Relaxed structures: P42/mnm MnO2(101) on Pnnm RuP2(010)

2 cells of MnO2(101) on 3 of RuP2(010), with [10-1] along [100]; the film is strained by −1.1% and −2.5% in the plane and +1.1% along its normal. The learned potential PET-MAD placed the film on the substrate, for up to three pairs of terminations. DFT then relaxed up to 6 Å on each side of the interface, with the rest of the substrate held and the rest of the film rigid, and the same atoms of each slab alone.

The interface (36 Mn, 72 O, 48 P and 24 Ru atoms), relaxed in r2SCAN+rVV10:
180
Lattice="0 5.1046 0 -8.6668 0 0 0 0 60.48" pbc="T T F"
P -5.778 4.296 7.934
P -2.889 4.296 7.934
P 0 4.296 7.934
Ru -7.225 2.588 8.732
Ru -4.336 2.588 8.732
Ru -1.447 2.588 8.732
P -5.778 0.857 9.386
P -2.889 0.857 9.386
P 0 0.857 9.386
P -7.221 3.389 10.825
P -4.332 3.389 10.825
P -1.443 3.389 10.825
Ru -8.665 0.003 11.597
Ru -5.776 0.003 11.597
Ru -2.888 0.003 11.597
P -7.22 1.716 12.313
P -4.331 1.716 12.313
P -1.442 1.716 12.313
P -5.778 4.277 13.779
P -2.889 4.277 13.779
P 0 4.277 13.779
Ru -7.222 2.552 14.524
Ru -4.333 2.552 14.524
Ru -1.444 2.552 14.524
P -5.778 0.828 15.268
P -2.889 0.828 15.268
P 0 0.828 15.268
P -7.222 3.38 16.725
P -4.333 3.38 16.725
P -1.444 3.38 16.725
Ru -5.778 0 17.469
Ru -2.889 0 17.469
Ru 0 0 17.469
P -7.222 1.724 18.214
P -4.333 1.724 18.214
P -1.444 1.724 18.214
P -5.778 4.277 19.671
P -2.889 4.277 19.671
P 0 4.277 19.671
Ru -7.222 2.552 20.415
Ru -4.333 2.552 20.415
Ru -1.444 2.552 20.415
P -5.778 0.828 21.159
P -2.889 0.828 21.159
P 0 0.828 21.159
P -7.222 3.38 22.616
P -4.333 3.38 22.616
P -1.444 3.38 22.616
Ru -5.778 0 23.361
Ru -2.889 0 23.361
Ru 0 0 23.361
P -7.222 1.724 24.105
P -4.333 1.724 24.105
P -1.444 1.724 24.105
P -5.771 4.255 25.551
P -2.892 4.269 25.553
P -0.004 4.274 25.551
Ru -4.326 2.542 26.313
Ru -7.222 2.552 26.305
Ru -1.445 2.554 26.305
P -5.77 0.826 27.025
P -2.891 0.814 27.061
P -0.011 0.831 27.054
P -7.231 3.471 28.448
P -4.304 3.387 28.518
P -1.452 3.466 28.459
Ru -5.75 0.043 29.14
Ru -8.663 0.091 29.227
Ru -2.897 0.056 29.216
P -7.162 1.747 29.765
P -1.519 1.792 29.832
P -4.355 1.717 29.992
O -7.084 2.176 31.276
O -1.728 2.286 31.28
O -8.586 4.641 31.287
O -2.818 4.816 31.464
Mn -1.411 3.923 32.35
Mn -8.299 1.111 32.402
Mn -3.793 1.062 32.417
Mn -6.083 3.617 32.355
O -5.281 0.144 32.922
O -4.518 2.622 33.014
O -0.223 2.772 33.158
O -0.868 0.224 33.293
O -2.456 3.789 33.984
O -2.984 1.197 34.099
O -7.261 1.298 34.092
O -6.843 3.833 34.139
Mn -5.987 0.211 34.792
Mn -8.121 2.744 34.849
Mn -3.796 2.741 34.763
Mn -1.7 0.147 34.909
O -5.153 1.717 35.528
O -4.579 4.268 35.488
O -0.843 1.662 35.555
O -0.322 4.218 35.584
O -6.761 0.216 36.487
O -7.351 2.762 36.541
O -2.996 2.788 36.476
O -2.459 0.22 36.564
Mn -5.978 1.741 37.229
Mn -1.644 1.741 37.229
Mn -8.145 4.293 37.23
Mn -3.812 4.293 37.23
O -4.583 0.716 37.935
O -0.25 0.716 37.935
O -5.207 3.269 37.934
O -0.873 3.269 37.934
O -6.751 1.742 38.946
O -2.418 1.742 38.946
O -7.372 4.294 38.947
O -3.039 4.294 38.947
Mn -8.145 0.716 39.653
Mn -3.812 0.716 39.653
Mn -5.978 3.268 39.652
Mn -1.644 3.268 39.652
O -4.583 2.243 40.358
O -0.25 2.243 40.358
O -5.207 4.796 40.357
O -0.873 4.796 40.357
O -7.372 0.716 41.37
O -3.039 0.716 41.37
O -6.751 3.269 41.37
O -2.418 3.269 41.37
Mn -8.145 2.243 42.077
Mn -3.812 2.243 42.077
Mn -5.978 4.795 42.075
Mn -1.644 4.795 42.075
O -5.207 1.218 42.781
O -0.873 1.218 42.781
O -4.583 3.771 42.782
O -0.25 3.771 42.782
O -7.372 2.244 43.794
O -3.039 2.244 43.794
O -6.751 4.796 43.793
O -2.418 4.796 43.793
Mn -5.978 1.218 44.499
Mn -1.644 1.218 44.499
Mn -8.145 3.771 44.5
Mn -3.812 3.771 44.5
O -4.583 0.193 45.205
O -0.25 0.193 45.205
O -5.207 2.746 45.204
O -0.873 2.746 45.204
O -6.751 1.219 46.217
O -2.418 1.219 46.217
O -7.372 3.771 46.217
O -3.039 3.771 46.217
Mn -8.145 0.193 46.923
Mn -3.812 0.193 46.923
Mn -5.978 2.745 46.922
Mn -1.644 2.745 46.922
O -4.606 1.698 47.651
O -0.273 1.698 47.651
O -5.183 4.25 47.651
O -0.85 4.25 47.651
O -7.328 0.236 48.629
O -2.994 0.236 48.629
O -6.795 2.788 48.629
O -2.461 2.788 48.629
Mn -8.105 1.731 49.37
Mn -3.772 1.731 49.37
Mn -6.017 4.283 49.37
Mn -1.684 4.283 49.37
O -5.148 0.681 50.036
O -0.815 0.681 50.036
O -4.641 3.233 50.036
O -0.307 3.233 50.036
O -7.329 1.815 51.121
O -2.996 1.815 51.121
O -6.794 4.367 51.12
O -2.46 4.367 51.12
Mn -5.768 0.753 51.757
Mn -1.435 0.753 51.757
Mn -8.355 3.305 51.757
Mn -4.021 3.305 51.757
O -5.204 2.205 52.597
O -0.871 2.205 52.597
O -4.585 4.758 52.597
O -0.251 4.758 52.597

The strained slab of P42/mnm MnO2(101) alone (36 Mn and 72 O atoms), relaxed in r2SCAN+rVV10:
108
Lattice="0 5.1046 0 -8.6668 0 0 0 0 34.56" pbc="T T F"
O -6.861 2.492 6.904
O -2.528 2.493 6.904
O -7.353 5.045 6.905
O -3.02 5.044 6.905
Mn -8.041 1.366 7.673
Mn -3.707 1.366 7.672
Mn -6.173 3.918 7.672
Mn -1.84 3.919 7.672
O -5.207 0.366 8.322
O -0.874 0.366 8.322
O -4.672 2.919 8.322
O -0.339 2.919 8.322
O -7.372 1.455 9.325
O -3.039 1.455 9.325
O -6.842 4.008 9.325
O -2.508 4.008 9.325
Mn -5.979 0.416 10.006
Mn -1.645 0.416 10.006
Mn -8.235 2.969 10.006
Mn -3.901 2.969 10.006
O -5.223 1.924 10.741
O -0.889 1.924 10.741
O -4.657 4.477 10.741
O -0.324 4.477 10.741
O -6.816 0.443 11.711
O -2.483 0.443 11.711
O -7.398 2.995 11.711
O -3.064 2.995 11.711
Mn -6.023 1.961 12.432
Mn -1.69 1.961 12.432
Mn -8.191 4.514 12.434
Mn -3.857 4.514 12.434
O -4.629 0.937 13.139
O -0.296 0.937 13.139
O -5.252 3.489 13.138
O -0.919 3.489 13.138
O -6.797 1.962 14.15
O -2.463 1.962 14.15
O -7.418 4.514 14.151
O -3.084 4.514 14.151
Mn -8.191 0.937 14.857
Mn -3.857 0.937 14.857
Mn -6.023 3.489 14.856
Mn -1.69 3.489 14.856
O -4.629 2.464 15.562
O -0.296 2.464 15.562
O -5.252 5.016 15.561
O -0.919 5.016 15.561
O -7.418 0.937 16.574
O -3.084 0.937 16.574
O -6.797 3.49 16.574
O -2.463 3.49 16.574
Mn -8.191 2.464 17.28
Mn -3.857 2.464 17.28
Mn -6.023 5.016 17.279
Mn -1.69 5.016 17.279
O -5.252 1.439 17.984
O -0.919 1.439 17.984
O -4.629 3.991 17.985
O -0.296 3.991 17.985
O -7.418 2.464 18.998
O -3.084 2.464 18.998
O -6.797 5.017 18.997
O -2.463 5.017 18.997
Mn -6.023 1.439 19.702
Mn -1.69 1.439 19.702
Mn -8.191 3.991 19.704
Mn -3.857 3.991 19.704
O -4.629 0.414 20.409
O -0.296 0.414 20.409
O -5.252 2.967 20.408
O -0.919 2.967 20.408
O -6.797 1.44 21.42
O -2.463 1.44 21.42
O -7.418 3.992 21.421
O -3.084 3.992 21.421
Mn -8.191 0.414 22.127
Mn -3.857 0.414 22.127
Mn -6.023 2.966 22.126
Mn -1.69 2.966 22.126
O -4.652 1.919 22.855
O -0.319 1.919 22.855
O -5.229 4.471 22.855
O -0.895 4.471 22.855
O -7.373 0.457 23.833
O -3.04 0.457 23.833
O -6.84 3.009 23.833
O -2.507 3.009 23.833
Mn -8.151 1.951 24.574
Mn -3.818 1.951 24.574
Mn -6.063 4.504 24.573
Mn -1.729 4.504 24.573
O -5.194 0.902 25.24
O -0.86 0.902 25.24
O -4.686 3.454 25.24
O -0.353 3.454 25.24
O -7.375 2.036 26.325
O -3.041 2.036 26.325
O -6.839 4.588 26.324
O -2.506 4.588 26.324
Mn -5.813 0.973 26.961
Mn -1.48 0.973 26.961
Mn -8.4 3.526 26.961
Mn -4.067 3.526 26.961
O -5.25 2.426 27.801
O -0.916 2.426 27.801
O -4.63 4.979 27.8
O -0.297 4.979 27.8
